Relaxed structures from a DFT study of these cases:
- C on O's site with added H near the interface of amorphous SiO2 on amorphous InGaZnO4 (model 2)
- C on O's site near the interface of amorphous SiO2 on amorphous InGaZnO4 (model 2)

They can include metastable forms and reference structures, such as a clean host or a free molecule. Learned potentials proposed many of the starting structures, and made any amorphous part.

A periodic cell (CGa20HIn20O149Si35Zn20, charge +1), relaxed in r2SCAN:
246
Lattice="11 0 0 0 11 0 0 0 26.7144" pbc="T T T"
O 7.035 1.46 0.123
In 8.431 5.813 0.089
In 0.031 9.023 0.057
O 3.545 9.053 0.146
Zn 9.082 1.142 0.203
O 7.293 3.961 0.525
Zn 10.753 3.519 0.588
O 6.73 6.925 0.757
O 6.808 9.496 0.924
Zn 5.934 0.21 0.98
O 9.779 10.527 0.992
Ga 2.579 10.524 1.081
Zn 2.7 7.552 1.228
O 9.759 7.773 1.271
Zn 2.397 2.555 1.678
O 3.975 6.229 1.732
O 4.269 0.025 1.795
O 9.582 2.394 1.785
O 1.478 9.174 1.807
O 1.046 4.062 2.006
O 1.664 0.854 2.138
O 9.09 5.31 2.099
In 8.507 9.179 2.246
Zn 10.595 0.694 2.423
Zn 10.718 6.526 2.357
In 7.905 3.402 2.553
In 5.744 6.635 2.612
O 1.496 6.817 2.944
O 3.542 3.3 2.983
In 2.837 5.218 3.203
O 6.614 1.943 3.323
O 7.481 7.598 3.484
Ga 4.573 10.21 3.451
O 8.942 10.741 3.538
Ga 1.651 8.563 3.625
O 6.757 5.027 3.664
O 3.547 8.705 3.747
In 0.054 3.54 3.751
Ga 8.503 5.936 3.838
O 6.359 10.115 3.809
Zn 4.829 2.339 4.005
Zn 1.929 0.772 4.231
O 0.164 1.571 4.24
Ga 7.367 0.606 4.389
O 9.142 4.001 4.375
O 10.067 6.7 4.433
O 3.865 0.574 4.479
O 4.446 6.205 4.486
O 0.946 9.949 4.642
Zn 10.1 0.015 5.129
O 1.527 4.583 5.069
Zn 6.887 8.621 5.157
Ga 5.755 5.09 5.353
Ga 3.706 7.648 5.509
O 8.618 1.244 5.631
O 4.585 3.575 5.622
O 1.785 7.699 5.589
O 5.018 8.93 6.026
Ga 2.756 3.537 6.085
In 0.223 6.291 6.128
O 6.146 0.912 6.219
O 6.674 6.7 6.216
O 8.294 9.477 6.198
O 2.361 1.717 6.277
In 8.998 3.151 6.359
O 7.056 4.195 6.444
In 4.286 0.007 6.499
Ga 1.098 9.38 6.499
O 10.949 10.848 6.925
O 9.578 5.189 7.059
O 3.906 6.622 7.146
Zn 6.096 2.641 7.22
Zn 7.804 0.287 7.261
O 2.688 9.832 7.296
Ga 0.865 1.365 7.371
O 10.835 2.873 7.378
Ga 7.791 5.749 7.371
Zn 5.542 7.658 7.534
O 10.912 8.232 7.542
Ga 9.115 8.804 7.66
O 2.692 4.021 7.853
O 7.975 2.176 8.09
Ga 2.872 5.813 8.399
O 0.98 6.028 8.369
O 8.518 7.245 8.464
O 4.437 0.561 8.592
Zn 10.951 4.369 8.566
Zn 3.282 2.396 8.794
O 8.302 10.042 8.848
O 5.34 3.085 8.945
O 1.638 1.273 9.047
O 7.02 5.382 9.1
O 5.392 8.616 9.112
In 3.559 9.665 9.19
Ga 0.575 7.638 9.426
O 2.484 7.776 9.707
Ga 8.555 2.598 9.751
Ga 5.516 4.656 9.881
O 9.384 4.323 10.016
O 3.849 5.541 9.987
Ga 8.62 6.096 9.96
O 9.953 1.471 10.112
O 0.162 9.307 10.211
Zn 9.678 10.571 10.152
In 6.964 9 10.349
In 5.276 1.385 10.384
Ga 0.702 1.949 10.448
O 1.07 3.78 10.678
O 3.596 2.552 10.768
O 10.447 6.667 10.858
O 7.301 2.117 11.044
O 3.356 10.468 11.084
O 7.825 7.174 11.229
Ga 3.461 7.111 11.252
O 5.963 10.637 11.321
Ga 2.798 4 11.493
Zn 10.628 4.734 11.625
O 5.739 4.755 11.727
O 8.581 9.754 11.657
In 1.438 10.026 11.703
O 5.099 7.866 11.926
O 0.853 1.048 12.025
O 2.676 5.729 12.314
In 7.453 0.385 12.547
Zn 6.908 3.427 12.514
In 9.514 7.978 12.479
O 2.515 8.253 12.488
In 6.525 6.436 12.733
In 4.255 9.689 12.857
O 8.097 4.787 13.237
O 2.742 3.375 13.27
O 10.431 3.599 13.256
O 0.141 9.147 13.279
O 6.042 1.982 13.384
Zn 1.339 7.057 13.485
O 8.953 0.965 13.75
In 1.05 2.151 13.72
O 2.332 10.562 13.815
O 7.942 7.599 13.879
O 10.555 6.551 14.048
In 3.43 5.047 14.24
O 5.637 10.629 14.15
Si 9.269 4.257 14.258
O 5.213 6.249 14.422
Si 1.022 9.899 14.468
Si 5.569 1.17 14.707
O 0.073 0.117 14.986
Si 9.431 0.15 15.036
O 8.691 9.719 15.072
O 4.085 1.563 15.217
C 10.22 5.588 15.165
O 8.581 3.266 15.347
O 2.209 6.433 15.255
Si 7.998 8.297 15.342
H 0.157 5.072 15.417
O 3.921 8.347 15.495
O 1.616 2.663 15.587
Si 5.177 7.326 15.675
O 1.308 8.859 15.664
O 6.459 8.257 15.844
O 6.608 1.528 15.913
Si 3.11 2.486 16.101
O 3.893 4.015 16.149
Si 2.474 7.821 16.075
O 9.112 0.909 16.413
Si 8.052 2.119 16.378
O 8.845 7.608 16.512
Si 9.555 6.212 16.895
O 4.874 6.375 16.942
Si 4.652 4.842 17.393
O 3.063 1.971 17.605
O 8.457 5.251 17.642
O 6.069 4.196 17.684
O 2.532 7.741 17.661
O 8.061 2.678 17.887
O 10.656 6.486 18.065
O 0.712 0.834 18.412
Si 7.541 4.124 18.367
O 3.709 4.778 18.672
Si 1.976 1.826 18.782
O 1.368 3.252 19.224
Si 2.616 8.02 19.251
O 9.87 9.836 19.271
Si 10.844 0.114 19.59
O 3.059 9.533 19.57
Si 10.887 6.68 19.674
O 3.706 7.065 19.936
O 1.185 7.619 19.865
O 2.883 1.173 19.955
O 7.44 4.184 19.978
Si 3.805 5.477 20.147
O 9.907 1.195 20.371
O 0.088 5.223 20.377
O 9.699 7.497 20.425
Si 1.213 4.072 20.614
Si 9.289 9.051 20.617
O 0.972 10.597 20.649
Si 2.571 10.713 20.576
O 5.228 5.26 20.806
O 2.602 4.828 20.994
O 7.7 9.098 20.977
Si 6.566 4.546 21.316
Si 9.385 0.646 21.817
O 0.93 2.964 21.76
O 9.826 10.037 21.848
O 7.764 0.583 21.919
O 3.199 10.65 22.033
O 6.055 3.267 22.181
O 7.385 5.564 22.233
Si 7.236 10.053 22.236
O 5.643 9.907 22.313
O 10.037 1.575 22.96
Si 4.44 10.693 23.041
Si 0.465 2.326 23.167
O 4.991 1.167 23.382
O 9.645 5.028 23.401
O 8.859 7.456 23.38
Si 8.293 5.934 23.517
Si 5.442 2.699 23.558
O 7.838 9.767 23.724
O 1.406 1.267 23.985
O 4.076 3.438 24.119
O 0.503 3.524 24.236
O 0.962 6.05 24.268
Si 8.883 8.716 24.398
O 3.941 9.998 24.404
Si 10.802 4.938 24.5
O 6.574 2.882 24.718
O 3.229 7.419 24.761
O 7.585 5.685 24.92
O 10.317 9.235 24.854
Si 2.1 6.412 25.359
Si 4.026 8.705 25.362
O 5.601 8.34 25.454
Si 1.263 1.299 25.617
Si 3.541 3.562 25.645
O 8.177 8.222 25.806
O 2.831 5.001 25.852
O 10.263 4.943 26.053
O 10.843 1.845 26.187
O 2.446 2.404 26.19
O 1.595 10.842 26.233
Si 6.436 2.928 26.335
O 4.825 3.196 26.614
O 1.35 7.158 26.585
Si 6.749 8.27 26.556

A periodic cell (CGa20HIn20O149Si35Zn20, charge +1), relaxed in r2SCAN:
246
Lattice="11 0 0 0 11 0 0 0 26.7144" pbc="T T T"
O 7.002 1.476 0.149
In 8.402 5.824 0.106
In -0.001 9.021 0.056
Zn 9.034 1.156 0.23
O 3.513 9.021 0.153
Zn 10.734 3.523 0.602
O 7.241 3.975 0.554
O 6.676 6.917 0.76
O 6.784 9.493 0.913
Zn 5.907 0.199 0.958
O 9.745 10.532 0.98
Ga 2.558 10.49 1.098
Zn 2.673 7.527 1.24
O 9.732 7.784 1.276
Zn 2.374 2.528 1.716
O 3.963 6.207 1.727
O 4.253 0.01 1.784
O 9.573 2.402 1.805
O 1.459 9.152 1.828
O 1.047 4.058 2
O 9.095 5.323 2.095
O 1.651 0.821 2.151
In 8.485 9.202 2.244
Zn 10.589 0.69 2.425
Zn 10.722 6.561 2.352
In 7.907 3.428 2.565
In 5.725 6.643 2.621
O 1.498 6.811 2.965
O 3.492 3.262 3.051
In 2.835 5.208 3.195
O 6.634 1.96 3.327
Ga 4.609 10.204 3.435
O 7.484 7.613 3.463
O 8.972 10.757 3.534
Ga 1.686 8.563 3.638
O 6.772 5.045 3.657
O 3.592 8.691 3.723
In 0.065 3.545 3.75
Ga 8.518 5.969 3.83
O 6.403 10.136 3.777
Zn 4.858 2.336 4.005
Zn 1.968 0.791 4.229
O 0.189 1.583 4.237
Ga 7.4 0.631 4.393
O 9.167 4.053 4.376
O 10.078 6.75 4.429
O 3.916 0.561 4.471
O 4.459 6.2 4.481
O 0.996 9.966 4.645
Zn 10.13 0.031 5.12
O 1.552 4.609 5.053
Zn 6.936 8.646 5.135
Ga 5.786 5.102 5.345
Ga 3.761 7.657 5.504
O 8.669 1.296 5.606
O 4.64 3.579 5.608
O 1.847 7.725 5.588
Ga 2.803 3.546 6.026
O 5.069 8.95 6.003
In 0.287 6.309 6.085
O 6.209 0.935 6.207
O 2.397 1.733 6.188
O 6.717 6.736 6.165
O 8.347 9.53 6.152
In 9.046 3.208 6.348
O 7.091 4.232 6.44
In 4.357 0.015 6.486
Ga 1.167 9.428 6.492
O 10.996 10.886 6.91
O 9.623 5.274 7.063
O 4.01 6.636 7.147
Zn 7.889 0.355 7.248
Zn 6.16 2.662 7.236
Ga 0.912 1.42 7.299
O 10.922 2.957 7.289
Ga 7.826 5.802 7.328
O 2.759 9.85 7.3
Zn 5.621 7.704 7.521
O 10.976 8.289 7.54
Ga 9.187 8.862 7.601
O 2.791 4.011 7.799
O 8.051 2.243 8.055
O 1.115 6.098 8.267
Ga 2.968 5.782 8.354
O 8.46 7.368 8.423
Zn 0.076 4.429 8.514
O 4.549 0.581 8.585
Zn 3.406 2.391 8.734
O 8.458 10.129 8.809
O 1.741 1.306 8.935
O 5.432 3.084 8.981
O 7.087 5.426 9.066
O 5.498 8.669 9.099
In 3.655 9.716 9.194
Ga 0.709 7.744 9.344
Ga 8.666 2.668 9.705
O 2.618 7.843 9.736
O 9.489 4.397 9.941
Ga 5.612 4.678 9.862
Ga 8.719 6.151 9.867
O 10.079 1.548 9.972
O 3.879 5.494 10.001
Zn 9.91 10.635 10.066
In 7.166 9.014 10.224
O 0.422 9.434 10.192
Ga 0.825 2.037 10.318
O 1.222 3.882 10.448
In 5.279 1.374 10.491
O 10.525 6.823 10.578
O 3.59 2.543 10.719
O 7.431 2.112 10.985
O 3.575 10.595 11.107
O 7.923 7.187 11.199
Ga 2.93 4.124 11.34
Ga 3.552 7.194 11.282
O 6.152 10.591 11.304
Zn 10.905 4.936 11.418
O 8.793 9.782 11.576
O 5.796 4.788 11.7
O 0.915 1.056 11.84
In 1.644 10.092 11.755
O 5.247 7.828 11.913
O 2.619 5.855 12.259
In 7.662 0.429 12.413
Zn 6.982 3.429 12.435
In 9.595 7.95 12.369
O 2.756 8.421 12.561
In 6.659 6.419 12.744
In 4.594 9.711 12.766
O 10.655 3.491 12.911
O 5.907 2.007 13.09
O 2.869 3.458 13.122
O 8.202 4.767 13.058
O 10.502 6.001 13.273
Zn 1.34 7.089 13.384
O 0.249 8.869 13.406
In 1.272 2.089 13.529
Si 9.695 4.541 13.716
O 8.913 1.03 13.83
O 2.087 10.774 13.826
O 8.125 7.614 13.92
In 3.392 5.088 14.204
O 5.773 10.764 14.185
O 5.232 6.186 14.386
Si 0.948 9.89 14.545
Si 5.669 1.366 14.567
O 10.891 10.944 15.118
Si 9.305 0.204 15.153
O 4.215 1.657 15.234
O 2.094 6.482 15.157
O 8.507 9.81 15.27
O 1.654 2.609 15.423
Si 8.035 8.284 15.409
O 6.789 2.11 15.542
C 9.413 3.953 15.491
O 3.954 8.24 15.542
Si 5.203 7.217 15.677
O 6.475 8.151 15.798
O 1.425 8.959 15.765
H 10.37 3.624 15.927
O 9.067 5.237 16.049
Si 3.104 2.484 16.057
Si 2.477 7.793 16.08
Si 8.236 2.555 16.215
O 3.766 4.055 16.16
O 9.058 1.171 16.41
O 8.841 7.63 16.645
O 4.962 6.257 16.946
Si 9.012 6.178 17.353
Si 4.507 4.799 17.454
O 2.938 1.969 17.554
O 8.119 3.104 17.737
O 2.531 7.577 17.66
O 5.767 3.956 17.931
O 7.751 5.69 18.262
O 10.308 6.239 18.309
O 0.61 0.819 18.433
Si 7.246 4.168 18.564
O 3.49 4.902 18.674
Si 1.892 1.802 18.767
Si 2.517 7.95 19.241
O 1.31 3.223 19.269
O 9.811 9.787 19.343
O 2.919 9.486 19.506
Si 10.767 0.091 19.628
Si 10.771 6.584 19.832
O 1.06 7.546 19.781
O 2.839 1.119 19.89
O 7.285 3.872 20.146
O 3.575 7.072 20.072
Si 3.716 5.476 20.19
O 9.823 1.169 20.408
Si 2.508 10.676 20.537
O 0.072 5.168 20.573
O 9.664 7.472 20.617
Si 1.197 3.999 20.691
O 5.187 5.239 20.737
Si 9.244 9.031 20.71
O 0.911 10.598 20.678
O 7.65 9.093 21.039
O 2.594 4.737 21.073
Si 6.421 4.447 21.399
O 0.938 2.848 21.795
Si 9.321 0.639 21.868
O 9.777 10.037 21.92
O 7.701 0.577 21.985
O 3.17 10.614 21.979
O 5.803 3.228 22.255
O 7.277 5.458 22.292
Si 7.181 10.044 22.297
O 5.592 9.887 22.367
O 9.985 1.563 23.007
Si 4.349 10.639 23.058
Si 0.43 2.277 23.212
O 9.587 5.01 23.417
O 8.739 7.416 23.384
O 4.863 1.102 23.494
Si 8.212 5.882 23.544
Si 5.285 2.643 23.648
O 7.793 9.751 23.779
O 1.362 1.223 24.04
O 3.933 3.388 24.206
O 0.464 3.505 24.244
O 0.92 6.024 24.29
Si 8.832 8.668 24.409
O 3.799 9.893 24.37
Si 10.753 4.915 24.507
O 6.454 2.87 24.761
O 3.217 7.319 24.819
O 10.284 9.152 24.844
O 7.529 5.635 24.957
Si 2.039 6.367 25.406
O 5.57 8.353 25.445
Si 3.978 8.647 25.37
Si 1.206 1.256 25.667
Si 3.453 3.528 25.739
O 8.143 8.172 25.824
O 2.72 4.951 25.949
O 10.219 4.925 26.06
O 10.793 1.833 26.208
O 2.389 2.345 26.269
O 1.529 10.793 26.269
Si 6.373 2.939 26.382
O 1.296 7.147 26.613
Si 6.708 8.259 26.559
O 4.759 3.189 26.69

A periodic cell (CGa20HIn20O149Si35Zn20, charge +1), relaxed in r2SCAN:
246
Lattice="11 0 0 0 11 0 0 0 26.7144" pbc="T T T"
O 4.724 3.183 0.018
In 10.98 9.009 0.038
In 8.433 5.844 0.147
O 3.493 8.993 0.137
Zn 9.014 1.138 0.234
O 6.985 1.484 0.157
Zn 10.733 3.496 0.605
O 7.214 3.985 0.579
O 6.685 6.925 0.77
Zn 5.889 0.196 0.938
O 6.755 9.489 0.906
O 9.726 10.507 0.975
Ga 2.547 10.458 1.094
Zn 2.662 7.497 1.226
O 9.709 7.75 1.247
Zn 2.367 2.49 1.742
O 3.964 6.186 1.72
O 9.57 2.378 1.807
O 1.447 9.121 1.825
O 4.241 10.988 1.77
O 1.054 4.03 1.999
O 9.117 5.302 2.104
O 1.64 0.782 2.154
In 8.464 9.185 2.229
Zn 10.728 6.567 2.349
Zn 10.581 0.663 2.426
In 7.911 3.415 2.563
In 5.728 6.628 2.617
O 1.505 6.792 2.965
O 3.474 3.227 3.089
In 2.84 5.185 3.184
O 6.643 1.941 3.317
Ga 4.622 10.182 3.418
O 7.493 7.596 3.461
O 8.984 10.73 3.526
Ga 1.702 8.547 3.632
In 0.073 3.523 3.749
O 6.784 5.035 3.656
O 3.61 8.668 3.708
Ga 8.532 5.954 3.831
O 6.418 10.114 3.76
Zn 4.875 2.313 4.002
Zn 1.978 0.769 4.226
O 0.198 1.563 4.238
Ga 7.413 0.61 4.377
O 9.175 4.037 4.364
O 10.091 6.754 4.41
O 3.932 0.538 4.457
O 4.471 6.18 4.477
O 1.013 9.947 4.644
O 1.571 4.595 5.044
Zn 10.14 0.002 5.117
Zn 6.959 8.63 5.134
Ga 5.81 5.103 5.348
Ga 3.786 7.641 5.497
O 8.683 1.279 5.588
O 4.678 3.561 5.611
O 1.872 7.717 5.582
Ga 2.83 3.52 6
In 0.321 6.3 6.046
O 5.087 8.939 5.989
O 8.383 9.518 6.134
O 6.227 0.921 6.181
O 2.424 1.711 6.173
O 6.73 6.735 6.172
In 9.059 3.185 6.329
O 7.126 4.24 6.435
In 4.38 -0.001 6.471
Ga 1.195 9.422 6.49
O 0.016 10.875 6.904
O 9.663 5.252 6.987
O 4.033 6.632 7.147
Zn 7.903 0.346 7.227
Zn 6.167 2.665 7.181
O 10.948 2.931 7.247
Ga 0.941 1.402 7.289
Ga 7.875 5.808 7.316
O 2.783 9.852 7.3
Zn 5.633 7.711 7.532
O 0.019 8.305 7.559
Ga 9.219 8.86 7.592
O 2.813 3.985 7.772
O 8.055 2.228 8.045
Ga 2.987 5.749 8.332
O 1.143 6.093 8.253
Zn 0.066 4.444 8.412
O 8.55 7.327 8.365
O 4.582 0.609 8.561
Zn 3.423 2.389 8.737
O 8.467 10.132 8.783
O 1.777 1.267 8.928
O 5.484 3.134 8.935
O 7.126 5.456 9.071
O 5.507 8.738 9.073
In 3.652 9.763 9.206
Ga 0.721 7.749 9.344
Ga 8.7 2.692 9.676
O 9.546 4.41 9.832
Ga 5.644 4.717 9.846
O 2.606 7.887 9.76
O 10.124 1.58 9.911
Ga 8.741 6.182 9.882
O 3.909 5.505 9.97
Zn 9.889 10.687 10.061
In 7.14 9.138 10.231
Ga 0.868 2.047 10.289
O 0.322 9.389 10.287
In 5.422 1.457 10.376
O 1.349 3.858 10.408
O 10.555 6.793 10.571
O 3.697 2.545 10.712
O 7.494 2.158 11.007
O 7.949 7.345 11.111
O 3.502 10.588 11.11
Zn 0.017 4.959 11.244
Ga 3.042 4.147 11.322
Ga 3.529 7.258 11.306
O 6.118 10.698 11.329
O 8.759 9.916 11.566
O 5.811 4.827 11.697
In 1.587 10.131 11.792
O 0.881 1.13 11.857
O 5.224 7.911 11.899
O 2.684 5.867 12.255
In 9.644 8.115 12.312
Zn 7.114 3.553 12.421
In 7.624 0.473 12.548
O 8.417 4.998 12.568
In 6.686 6.527 12.641
O 2.735 8.452 12.614
In 4.553 9.798 12.778
O 10.852 3.82 12.898
O 3.046 3.475 13.105
O 6.225 2.127 13.312
O 10.544 6.337 13.36
Zn 1.378 7.166 13.44
O 0.275 9.078 13.417
In 1.396 2.194 13.483
Si 9.761 4.867 13.522
O 8.104 7.724 13.81
O 2.154 10.911 13.833
O 8.882 0.616 14.075
In 3.526 5.125 14.184
O 5.794 10.816 14.178
O 5.405 6.163 14.404
Si 1.052 9.998 14.59
Si 5.769 1.391 14.695
O 9.056 4.292 14.848
O 2.252 6.512 15.142
O 4.268 1.707 15.239
O 0.028 10.967 15.343
O 1.7 2.698 15.386
Si 8.246 7.962 15.421
Si 9.409 10.933 15.417
O 4.188 8.2 15.588
Si 5.402 7.134 15.747
O 1.66 8.994 15.69
O 8.956 9.386 15.674
O 6.827 1.956 15.82
O 6.725 7.984 15.973
Si 3.133 2.518 16.053
Si 2.671 7.813 16.058
C 9.309 3.865 16.195
O 3.806 4.068 16.191
O 8.982 6.735 16.185
H 10.341 3.49 16.286
Si 8.215 2.281 16.646
O 9.038 0.886 16.666
O 5.111 6.153 16.99
Si 9.11 5.492 17.243
O 2.91 1.958 17.527
Si 4.528 4.752 17.521
O 2.673 7.587 17.637
O 5.656 3.784 18.103
O 7.766 5.27 18.131
O 7.913 2.583 18.206
O 10.276 5.928 18.283
O 0.595 0.798 18.415
Si 1.876 1.781 18.747
Si 7.147 3.891 18.737
O 3.465 4.964 18.689
Si 2.47 7.931 19.208
O 1.292 3.199 19.262
O 9.795 9.756 19.301
O 2.87 9.463 19.501
Si 10.747 0.061 19.6
O 0.96 7.509 19.556
Si 10.727 6.485 19.744
O 2.825 1.094 19.866
Si 3.666 5.482 20.228
O 3.421 7.066 20.174
O 7.238 3.877 20.331
O 9.806 1.133 20.387
O 9.616 7.406 20.501
Si 2.482 10.66 20.528
O 0.105 5.157 20.611
Si 9.216 8.971 20.649
Si 1.192 3.952 20.701
O 0.885 10.582 20.666
O 5.15 5.311 20.769
O 7.623 9.039 20.998
O 2.606 4.644 21.1
Si 6.325 4.501 21.507
Si 9.307 0.579 21.836
O 0.911 2.787 21.786
O 7.686 0.534 21.935
O 9.749 9.969 21.872
O 3.146 10.618 21.971
Si 7.158 10.006 22.249
O 5.666 3.275 22.312
O 5.566 9.871 22.326
O 7.168 5.509 22.407
O 9.975 1.478 22.994
Si 4.333 10.615 23.043
Si 0.404 2.222 23.205
O 9.53 4.98 23.435
O 8.759 7.406 23.4
O 4.853 1.069 23.515
Si 8.187 5.894 23.598
Si 5.215 2.623 23.692
O 7.765 9.729 23.736
O 1.351 1.196 24.052
O 0.412 3.462 24.222
O 3.853 3.332 24.255
O 0.891 5.98 24.288
O 3.784 9.843 24.343
Si 8.821 8.682 24.395
Si 10.718 4.874 24.503
O 6.395 2.885 24.787
O 3.192 7.276 24.819
O 10.268 9.186 24.828
O 7.531 5.669 25.026
Si 2.003 6.336 25.406
O 5.55 8.313 25.439
Si 3.959 8.608 25.356
Si 1.181 1.227 25.676
Si 3.406 3.503 25.788
O 8.129 8.216 25.817
O 2.673 4.928 25.983
O 10.212 4.888 26.065
O 10.766 1.804 26.207
O 2.352 2.313 26.308
O 1.508 10.762 26.273
Si 6.342 2.951 26.41
Si 6.694 8.254 26.55
O 1.266 7.133 26.606

A periodic cell (CGa20HIn20O149Si35Zn20, charge +1), relaxed in r2SCAN:
246
Lattice="11 0 0 0 11 0 0 0 26.7144" pbc="T T T"
In 10.992 9.006 0.048
In 8.425 5.812 0.127
O 3.506 9.008 0.144
Zn 9.034 1.133 0.232
O 6.999 1.459 0.157
Zn 10.738 3.494 0.605
O 7.243 3.96 0.56
O 6.7 6.91 0.763
O 6.771 9.476 0.916
Zn 5.897 0.182 0.958
O 9.742 10.508 0.987
Ga 2.549 10.475 1.096
Zn 2.666 7.512 1.231
O 9.723 7.755 1.264
Zn 2.373 2.507 1.719
O 3.961 6.2 1.721
O 9.57 2.379 1.808
O 1.45 9.133 1.822
O 4.241 10.999 1.784
O 1.045 4.036 2.007
O 9.102 5.299 2.11
O 1.638 0.804 2.154
In 8.479 9.183 2.241
Zn 10.578 0.671 2.436
Zn 10.718 6.545 2.357
In 7.905 3.407 2.57
In 5.728 6.627 2.611
O 3.504 3.257 3.032
O 1.494 6.794 2.967
In 2.836 5.194 3.193
O 6.626 1.949 3.337
Ga 4.592 10.2 3.44
O 7.483 7.599 3.467
O 8.96 10.745 3.534
Ga 1.67 8.549 3.636
O 6.768 5.032 3.658
O 3.572 8.69 3.727
In 0.06 3.528 3.756
Ga 8.513 5.947 3.84
O 6.385 10.125 3.781
Zn 4.849 2.332 4.01
Zn 1.948 0.77 4.236
O 0.181 1.568 4.256
Ga 7.39 0.614 4.394
O 9.16 4.022 4.384
O 10.075 6.727 4.434
O 3.891 0.562 4.47
O 4.454 6.194 4.467
O 0.969 9.948 4.645
Zn 10.112 0.008 5.136
O 1.55 4.583 5.068
Zn 6.923 8.633 5.136
Ga 5.774 5.098 5.345
Ga 3.752 7.651 5.493
O 8.651 1.27 5.624
O 4.625 3.572 5.619
O 1.832 7.715 5.587
O 5.054 8.947 6.002
Ga 2.793 3.533 6.067
In 0.287 6.281 6.085
O 8.35 9.516 6.137
O 6.189 0.929 6.209
O 2.401 1.716 6.25
O 6.7 6.718 6.165
In 9.038 3.172 6.362
O 7.089 4.214 6.428
In 4.33 0.023 6.486
Ga 1.15 9.408 6.491
O 10.987 10.868 6.929
O 9.621 5.223 7.045
O 3.994 6.62 7.12
Zn 6.138 2.665 7.215
Zn 7.851 0.335 7.255
O 10.902 2.908 7.335
Ga 7.826 5.78 7.316
O 2.734 9.86 7.296
Ga 0.911 1.386 7.355
Zn 5.6 7.69 7.518
O 10.965 8.282 7.552
Ga 9.163 8.849 7.602
O 2.783 4.009 7.838
O 8.027 2.217 8.098
O 1.087 6.056 8.256
Ga 2.961 5.802 8.364
O 8.49 7.316 8.366
Zn 0.022 4.419 8.502
O 4.513 0.606 8.578
Zn 3.359 2.394 8.787
O 8.386 10.1 8.8
O 1.705 1.28 9.021
O 5.438 3.117 8.964
O 7.1 5.408 9.064
O 5.456 8.68 9.081
In 3.617 9.721 9.187
Ga 0.669 7.713 9.334
O 2.566 7.81 9.666
Ga 8.631 2.669 9.75
Ga 5.63 4.688 9.898
Ga 8.702 6.162 9.856
O 9.478 4.384 9.96
O 3.945 5.56 9.969
O 10.043 1.545 10.056
Zn 9.793 10.648 10.072
In 7.049 9.073 10.29
O 0.246 9.358 10.269
In 5.379 1.443 10.38
Ga 0.788 2.004 10.411
O 1.218 3.829 10.58
O 10.511 6.767 10.577
O 3.672 2.559 10.761
O 7.413 2.186 11.085
O 7.921 7.249 11.144
O 3.441 10.538 11.076
Ga 3.559 7.153 11.213
O 6.05 10.689 11.312
Zn 10.846 4.915 11.432
Ga 2.921 4.048 11.453
O 8.677 9.861 11.576
O 5.885 4.795 11.735
In 1.536 10.083 11.743
O 5.205 7.902 11.897
O 0.893 1.094 11.995
O 2.756 5.776 12.27
In 9.63 8.082 12.274
O 2.64 8.31 12.444
In 7.537 0.441 12.545
Zn 7.091 3.51 12.607
In 6.661 6.517 12.706
In 4.375 9.736 12.813
O 10.647 3.74 13.119
O 2.862 3.42 13.238
O 8.263 4.955 13.192
O 10.552 6.273 13.329
O 6.172 2.058 13.433
Zn 1.384 7.095 13.37
O 0.261 9.026 13.377
In 1.131 2.237 13.643
O 8.082 7.806 13.777
O 2.37 10.593 13.8
O 8.953 0.828 13.892
Si 9.752 4.894 13.888
O 5.709 10.685 14.145
In 3.512 5.093 14.214
O 5.337 6.215 14.41
Si 1.105 9.903 14.522
Si 5.663 1.22 14.731
O 0.124 0.072 15.053
O 2.196 6.483 15.137
Si 9.493 0.106 15.206
O 4.17 1.601 15.239
Si 8.172 8.191 15.353
O 1.639 2.629 15.533
O 8.874 9.632 15.48
O 8.437 3.511 15.631
O 4.072 8.233 15.582
C 9.588 4.43 15.745
Si 5.334 7.216 15.727
O 1.492 8.929 15.745
O 6.641 8.115 15.891
O 6.693 1.539 15.959
H 10.487 3.856 16.011
Si 3.122 2.479 16.085
Si 2.572 7.784 16.07
O 3.845 4.029 16.165
O 9.005 7.138 16.239
O 9.225 1.041 16.489
Si 8.081 2.175 16.52
O 5.078 6.216 16.968
Si 9.264 5.773 17.078
Si 4.588 4.763 17.469
O 3.004 1.963 17.588
O 2.609 7.556 17.647
O 7.978 5.293 17.948
O 5.81 3.873 17.964
O 8.026 2.62 18.071
O 10.428 6.115 18.159
O 0.658 0.781 18.406
Si 7.306 3.961 18.592
O 3.545 4.89 18.667
Si 1.924 1.776 18.767
O 1.315 3.192 19.249
Si 2.524 7.932 19.223
O 9.819 9.767 19.273
O 2.939 9.464 19.497
Si 10.791 0.053 19.585
Si 10.776 6.533 19.701
O 1.04 7.534 19.688
O 2.845 1.097 19.913
O 3.541 7.049 20.096
O 7.334 3.972 20.194
Si 3.713 5.457 20.192
O 9.857 1.133 20.372
O 9.626 7.415 20.441
O 0.071 5.15 20.51
Si 2.516 10.643 20.536
Si 9.236 8.98 20.619
O 0.918 10.545 20.648
Si 1.185 3.975 20.665
O 5.174 5.245 20.77
O 7.646 9.044 20.978
O 2.585 4.702 21.054
Si 6.422 4.486 21.432
Si 9.34 0.58 21.817
O 0.913 2.836 21.778
O 9.776 9.968 21.846
O 7.718 0.533 21.912
O 3.165 10.578 21.984
Si 7.189 10.006 22.236
O 5.829 3.236 22.263
O 7.24 5.508 22.341
O 5.598 9.866 22.321
O 9.997 1.487 22.974
Si 4.368 10.618 23.038
Si 0.42 2.241 23.192
O 9.567 4.983 23.423
O 8.789 7.408 23.389
O 4.888 1.086 23.459
Si 5.3 2.627 23.643
Si 8.219 5.892 23.567
O 7.798 9.731 23.723
O 1.366 1.206 24.03
O 3.94 3.358 24.202
O 0.434 3.466 24.228
O 0.913 5.988 24.285
Si 8.842 8.679 24.393
O 3.837 9.883 24.365
Si 10.743 4.881 24.504
O 6.46 2.854 24.766
O 3.201 7.313 24.805
O 10.286 9.185 24.836
O 7.544 5.66 24.986
Si 2.033 6.348 25.394
O 5.564 8.312 25.45
Si 3.978 8.63 25.364
Si 1.206 1.241 25.658
Si 3.456 3.51 25.734
O 8.143 8.208 25.81
O 2.727 4.937 25.935
O 10.224 4.893 26.062
O 10.79 1.809 26.206
O 2.385 2.332 26.264
O 1.531 10.779 26.263
Si 6.374 2.924 26.387
O 1.289 7.127 26.603
Si 6.714 8.247 26.553
O 4.76 3.174 26.689
